Relaxed surfaces of Ra2Bi2O7 (Imma)

Miller indices refer to the conventional cell with roughly a = 8.1 Å, b = 11.1 Å, c = 8.2 Å. A slab's termination, or an adsorbate's site, needn't be the most stable one. Unless it was free, the lattice is the bulk crystal's, which may come from another functional.

A (110) slab (16 Bi, 56 O and 16 Ra atoms), relaxed in r2SCAN+rVV10 with the first 38 atoms held:
88
Lattice="8.0244 0 0 0.5221 14.1874 0 0 0 28.9975" pbc="T T F"
O 0.598 0.321 12.333
O 7.902 6.942 12.276
O 4.871 7.414 12.333
O 4.15 14.036 12.276
Bi 0.161 2.32 12.864
Ra 4.173 2.32 12.864
Ra 2.297 5.867 12.864
Bi 6.31 5.867 12.864
Ra 0.422 9.414 12.864
Bi 4.434 9.414 12.864
Bi 2.558 12.961 12.864
Ra 6.571 12.961 12.864
O 7.748 4.32 13.396
O 3.997 11.413 13.396
O 4.718 4.792 13.452
O 0.966 11.885 13.452
O 6.613 1.531 14.038
O 2.862 8.625 14.038
O 1.611 2.424 14.499
O 5.884 9.518 14.499
O 6.507 6.429 14.959
O 2.756 13.522 14.959
O 2.252 6.277 15.545
O 6.525 13.371 15.545
O 4.169 1.642 15.602
O 0.418 8.735 15.602
Bi 2.197 1.094 16.133
Bi 6.209 1.094 16.133
Ra 0.321 4.64 16.133
Ra 4.334 4.64 16.133
Bi 2.458 8.187 16.133
Bi 6.47 8.187 16.133
Ra 0.582 11.734 16.133
Ra 4.595 11.734 16.133
O 0.225 0.545 16.665
O 6.416 3.004 16.722
O 4.498 7.639 16.665
O 2.664 10.097 16.722
O 1.953 12.189 8.255
O 6.139 1.871 8.54
O 2.257 8.837 8.656
O 1.94 1.807 8.823
O 6.329 8.858 8.762
O 8.1 4.226 9.249
O 4.422 11.095 9.182
Ra 4.284 13.908 9.329
Ra 0.039 0.01 9.394
Ra 8.281 7.179 9.389
Bi 2.335 10.677 9.533
Ra 4.269 7.451 9.575
Bi 2.072 3.564 9.713
Bi 6.363 10.62 9.729
Bi 6.195 3.422 9.781
O 2.459 5.535 9.844
O 6.595 12.622 9.968
O 4.118 3.105 10.177
O 8.362 10.171 10.232
O 5.995 5.312 10.683
O 2.344 12.389 10.855
O 3.03 9.311 11.284
O 6.723 2.188 11.351
O 1.729 3.203 11.729
O 6.041 10.18 11.738
O 2.19 2.934 17.223
O 6.467 9.927 17.298
O 7 6.857 17.682
O 3.311 13.977 17.703
O 5.767 0.623 18.126
O 2.13 7.72 18.317
O 1.14 5.078 18.726
O 5.27 11.938 18.82
O 3.961 4.547 19.141
O 8.285 11.64 19.059
Bi 2.315 3.356 19.247
Bi 0.385 6.966 19.219
Bi 6.681 10.456 19.303
Ra 4.712 7.013 19.441
Bi 4.742 13.999 19.435
Ra 0.807 14.18 19.549
Ra 2.743 10.55 19.613
Ra 6.114 2.969 19.733
O 3.596 1.851 19.833
O 8.196 8.99 19.796
O 0.707 2.594 20.122
O 5.218 9.47 20.236
O 3.16 13.067 20.323
O 7.062 6.163 20.445
O 5.745 0.203 20.703

A (100) slab (12 Bi, 42 O and 12 Ra atoms), relaxed in r2SCAN+rVV10:
66
Lattice="8.2814 0 0 0 11.1187 0 0 0 28.0468" pbc="T T F"
Ra 3.79 8.339 7.998
Bi 2.028 2.78 8.186
O 3.279 1.209 8.413
O 3.279 4.35 8.413
O 5.354 6.488 8.688
O 5.354 10.19 8.688
O 2.448 6.725 9.724
O 2.448 9.953 9.724
Ra 8.047 5.815 9.868
Ra 8.047 10.863 9.868
Bi 4.08 0.075 9.999
O 1.071 2.78 10.048
Bi 4.08 5.484 9.999
O 5.854 1.105 10.12
O 5.854 4.454 10.12
O 7.267 8.339 10.287
O 3.426 1.325 11.611
O 3.426 4.234 11.611
O 4.589 6.898 11.619
O 4.589 9.78 11.619
Ra 1.927 8.339 11.911
Bi 1.941 2.78 12.021
Ra 6.253 2.78 11.952
Bi 6.117 8.339 12.009
O 0.504 1.277 12.348
O 0.504 4.282 12.348
O 7.555 6.798 12.439
O 7.555 9.88 12.439
Bi 8.225 0.008 14.023
O 6.486 1.109 14.023
O 2.756 2.78 14.023
O 6.486 4.45 14.023
Ra 4.097 5.571 14.023
Bi 8.225 5.552 14.023
O 1.69 6.587 14.023
O 5.309 8.339 14.023
O 1.69 10.092 14.023
Ra 4.097 11.107 14.023
O 7.555 6.798 15.608
O 7.555 9.88 15.608
O 0.504 1.277 15.699
O 0.504 4.282 15.699
Bi 1.941 2.78 16.025
Bi 6.117 8.339 16.038
Ra 6.253 2.78 16.095
Ra 1.927 8.339 16.136
O 3.426 1.325 16.436
O 3.426 4.234 16.436
O 4.589 6.898 16.428
O 4.589 9.78 16.428
O 7.267 8.339 17.76
O 5.854 1.105 17.927
O 5.854 4.454 17.927
Bi 4.08 0.075 18.048
O 1.071 2.78 17.999
Bi 4.08 5.484 18.048
Ra 8.047 5.815 18.178
Ra 8.047 10.863 18.178
O 2.448 6.725 18.323
O 2.448 9.953 18.323
O 5.354 6.488 19.359
O 5.354 10.19 19.359
O 3.279 1.209 19.634
O 3.279 4.35 19.634
Bi 2.028 2.78 19.86
Ra 3.79 8.339 20.049

A (121) slab (12 Bi, 42 O and 12 Ra atoms), relaxed in r2SCAN+rVV10 with the first 22 atoms held:
66
Lattice="8.0244 0 0 0.2007 11.5715 0 0 0 27.0604" pbc="T T F"
O 5.363 6.967 11.968
O 5.974 9.755 12.051
O 1.718 9.299 12.449
O 5.865 2.005 12.533
Bi 3.791 5.652 12.491
Ra 7.803 5.652 12.491
Ra 3.892 11.438 12.491
Ra 7.904 11.438 12.491
O 1.609 1.549 12.931
O 2.219 4.338 13.014
O 5.242 4.814 13.899
O 3.354 7.002 14.059
O 7.8 3.545 14.367
O 0.324 7.359 14.373
Bi 1.815 2.793 14.495
Bi 5.827 2.793 14.495
Bi 1.916 8.578 14.495
Ra 5.928 8.578 14.495
O 3.855 2.04 14.624
O 3.508 9.798 14.618
O 0.477 10.155 14.931
O 6.413 0.771 15.092
O 0.857 0.033 7.287
Ra 3.573 10.818 8.311
O 1.511 4.347 8.39
Ra 7.388 5.546 8.397
O 5.415 3.645 8.507
Ra 3.517 5.685 8.492
O 1.976 8.13 8.574
Bi 7.885 11.24 8.793
O 5.436 7.371 8.887
O 6.236 10.09 8.888
O 7.269 1.288 9.93
O 4.152 1.326 10.104
O 1.312 10.644 10.116
Bi 5.602 2.779 10.37
Ra 1.724 2.784 10.474
O 7.79 7.784 10.549
Bi 1.803 8.462 10.546
Bi 5.75 8.474 10.528
O 3.787 9.342 10.465
O 7.261 3.949 10.607
O 4.16 4.32 10.908
O 2.381 6.488 11.095
O 1.443 1.222 15.963
O 2.005 3.935 16.168
O 5.833 3.589 16.428
O 2.102 7.858 16.436
Bi 8.072 11.53 16.469
Ra 3.954 5.691 16.604
Ra 4.042 11.529 16.594
Ra 8.092 5.78 16.897
O 5.937 7.392 17.039
O 6.465 10.219 16.964
O 1.548 10.623 17.749
O 7.425 1.307 17.995
Bi 2.058 8.633 18.334
Bi 5.917 2.838 18.383
Bi 6.114 8.811 18.472
Ra 1.877 2.618 18.617
O 3.955 9.431 18.556
O 4.504 1.431 18.676
O 4.316 4.066 18.797
O 2.404 6.681 18.792
O 7.509 3.926 18.92
O 8.14 8.183 18.904

A (110) slab (24 Bi, 84 O and 24 Ra atoms), relaxed in r2SCAN+rVV10 with the first 50 atoms held:
132
Lattice="8.0244 0 0 0.5221 14.1874 0 0 0 35.5363" pbc="T T F"
O 6.613 1.531 14.038
O 2.862 8.625 14.038
O 1.611 2.424 14.499
O 5.884 9.518 14.499
O 6.507 6.429 14.959
O 2.756 13.522 14.959
O 2.252 6.277 15.545
O 6.525 13.371 15.545
O 4.169 1.642 15.602
O 0.418 8.735 15.602
Bi 2.197 1.094 16.133
Bi 6.209 1.094 16.133
Ra 0.321 4.64 16.133
Ra 4.334 4.64 16.133
Bi 2.458 8.187 16.133
Bi 6.47 8.187 16.133
Ra 0.582 11.734 16.133
Ra 4.595 11.734 16.133
O 0.225 0.545 16.665
O 6.416 3.004 16.722
O 4.498 7.639 16.665
O 2.664 10.097 16.722
O 2.16 2.852 17.307
O 6.433 9.946 17.307
O 7.056 6.856 17.768
O 3.305 13.95 17.768
O 5.805 0.656 18.229
O 2.054 7.75 18.229
O 3.95 4.489 18.815
O 8.223 11.583 18.815
O 0.919 4.961 18.871
O 5.193 12.055 18.871
Bi 2.358 3.414 19.403
Ra 6.37 3.414 19.403
Bi 0.482 6.961 19.403
Ra 4.494 6.961 19.403
Ra 2.619 10.507 19.403
Bi 6.631 10.507 19.403
Ra 0.743 14.054 19.403
Bi 4.755 14.054 19.403
O 3.796 1.866 19.934
O 8.069 8.96 19.934
O 0.766 2.338 19.991
O 5.039 9.432 19.991
O 6.935 6.171 20.577
O 3.184 13.265 20.577
O 1.933 7.065 21.038
O 6.206 14.158 21.038
O 2.555 3.975 21.498
O 6.829 11.069 21.498
O 1.938 12.184 8.24
O 6.09 1.854 8.583
O 2.238 8.844 8.66
O 1.955 1.829 8.8
O 6.316 8.886 8.754
O 4.397 11.102 9.226
Ra 0.047 0.044 9.335
O 8.076 4.185 9.288
Ra 8.254 7.144 9.294
Ra 4.29 13.928 9.265
Bi 2.308 10.683 9.534
Ra 4.261 7.48 9.561
Bi 6.162 3.404 9.83
Bi 2.056 3.561 9.75
O 2.459 5.536 9.794
Bi 6.35 10.628 9.754
O 6.612 12.633 9.906
O 4.091 3.08 10.239
O 8.349 10.168 10.249
O 5.939 5.323 10.636
O 2.264 12.4 10.844
O 3.009 9.35 11.322
O 6.701 2.196 11.416
O 1.719 3.258 11.776
O 6.028 10.262 11.777
O 7.889 6.928 12.055
O 4.179 14.019 12.084
O 0.675 0.43 12.251
O 4.907 7.474 12.285
Ra 6.642 13.089 12.747
Bi 6.308 5.908 12.808
Ra 2.352 5.994 12.769
Bi 2.576 12.981 12.823
Bi 0.163 2.343 12.935
Ra 4.111 2.27 12.892
Ra 0.435 9.426 12.872
Bi 4.408 9.474 12.906
O 7.742 4.364 13.39
O 4.723 4.806 13.389
O 4.023 11.471 13.438
O 0.952 11.938 13.473
O 2.669 10.911 22.052
O 0.768 13.398 22.086
O 6.299 3.853 22.159
O 4.537 6.318 22.163
Ra 4.352 2.073 22.626
Bi 2.548 5.755 22.581
Bi 6.576 5.764 22.718
Ra 0.672 9.33 22.68
Bi 2.789 12.841 22.717
Bi 6.846 12.82 22.655
Ra 0.419 2.243 22.777
Ra 4.78 9.44 22.78
O 0.599 5.235 23.257
O 4.873 12.401 23.29
O 6.776 7.633 23.444
O 2.389 0.564 23.477
O 6.344 0.483 23.739
O 2.549 7.509 23.775
O 3.079 4.418 24.163
O 7.421 11.485 24.198
O 2.369 12.267 24.673
O 6.278 5.222 24.91
O 5.191 2.574 25.17
O 1.31 9.471 25.356
O 4.338 9.203 25.632
Bi 4.491 4.483 25.692
Bi 6.379 0.903 25.773
O 8.011 2.113 25.782
Bi 2.747 7.983 25.791
Ra 0.836 4.569 25.996
Bi 0.793 11.514 25.981
Ra 6.813 8.054 26.222
Ra 4.892 11.737 26.161
Ra 2.151 0.51 26.323
O 4.247 6.515 26.261
O 8.184 13.554 26.307
O 4.791 0.148 26.694
O 1.294 7.027 26.776
O 7.231 10.604 26.871
O 3.181 3.686 26.961
O 2.308 11.933 27.255
